Relaxed surfaces of Gd3Si3B (Imm2)

Miller indices refer to the conventional cell with roughly a = 3.8 Å, b = 4.2 Å, c = 17.3 Å. A slab's termination, or an adsorbate's site, needn't be the most stable one. Unless it was free, the lattice is the bulk crystal's, which may come from another functional.

A (001) slab (2 B, 6 Gd and 6 Si atoms, net moment 0.1 μB), relaxed in r2SCAN with the first 6 atoms held:
14
Lattice="3.7433 0 0 0 4.2287 0 0 0 30.1288" pbc="T T F"
B 1.872 2.114 11.969
Si 0 2.114 13.043
Gd 1.872 0 13.917
Gd 0 2.114 16.212
Si 1.872 0 17.012
Si 0 0 18.441
Gd 1.872 0 7.75
Si 0 2.114 8.469
Si 1.872 2.114 9.915
Gd 0 0 10.876
Gd 1.872 2.114 19.417
B 0 0 20.512
Si 1.872 0 21.573
Gd 0 2.114 22.375
